Relaxed point defects in NbSiO4 (I41/amd)

Each is one defect in a periodic cell, named by the atoms that it adds and removes. Nearby atoms may have rearranged, and its site needn't be the most stable one. Unless it was free, the lattice is the bulk crystal's, which may come from another functional.

One interstitial Li atom (LiNb12O48Si12, net moment 1 μB), relaxed in r2SCAN with the lattice free:
73
Lattice="6.6427 -6.6699 0.0185 6.6079 6.6351 -0.0126 -3.335 9.967 8.7827" pbc="T T T"
O 2.136 -1.738 0.374
O 4.525 -1.722 0.38
O 8.735 -1.693 0.37
O 4.463 4.98 0.395
Nb 6.631 -1.696 0.744
Si 9.915 1.633 0.731
Si 3.339 1.699 0.748
Nb 6.551 4.793 0.882
O 6.665 7.081 1.005
O 6.589 -3.827 1.109
O 6.621 0.368 1.123
O 6.62 2.709 1.076
O 9.913 0.443 1.826
O 3.284 0.453 1.785
O 9.921 2.822 1.835
O 3.332 2.86 1.862
Si 6.603 8.248 2.143
Si 6.619 1.554 2.209
Nb 9.926 4.937 2.215
Nb 3.286 4.984 2.21
O 5.431 -1.701 2.578
O 1.169 4.951 2.562
O 7.826 4.914 2.656
O 5.369 4.976 2.691
O 1.18 1.647 3.271
O 5.424 1.62 3.3
O 7.8 1.616 3.316
O 5.416 8.225 3.257
Nb 3.289 8.295 3.646
Nb 3.297 1.641 3.684
Si 6.612 4.942 3.718
Si -0.024 4.958 3.657
O 9.959 3.756 4.037
O 9.928 6.14 4.011
O 3.247 6.184 4.003
O 3.279 3.785 4.072
O -0.041 6.158 4.744
O -0.027 3.769 4.757
O 6.59 3.756 4.828
O 6.66 6.15 4.794
Nb 6.6 1.62 5.135
Si 3.293 5.014 5.124
Si 9.927 4.959 5.123
Nb 6.608 8.279 5.107
O 4.488 1.571 5.479
O 2.088 8.337 5.492
O 4.477 8.305 5.472
O 8.719 8.265 5.464
O 8.734 4.938 6.221
O 2.08 5.082 6.197
O 4.493 5.139 6.206
O 4.47 11.634 6.207
Si 3.3 1.693 6.597
Nb 6.618 4.992 6.603
Si 3.29 8.339 6.576
Nb 6.585 11.602 6.565
O 0.008 7.085 6.931
O 6.61 7.101 6.965
O -0.104 9.488 7.045
O 6.613 9.476 6.958
O 3.396 3.054 7.428
O 3.275 7.155 7.688
O 3.302 9.522 7.675
O 3.237 13.816 7.668
Nb 3.235 5.059 8.009
Nb 3.285 11.627 8.032
Si 0.02 8.225 8.063
Si 6.603 8.29 8.068
O 5.399 11.611 8.406
O 7.767 11.609 8.407
O 1.166 11.665 8.41
O 5.425 4.997 8.454
Li -1.772 9.893 8.576
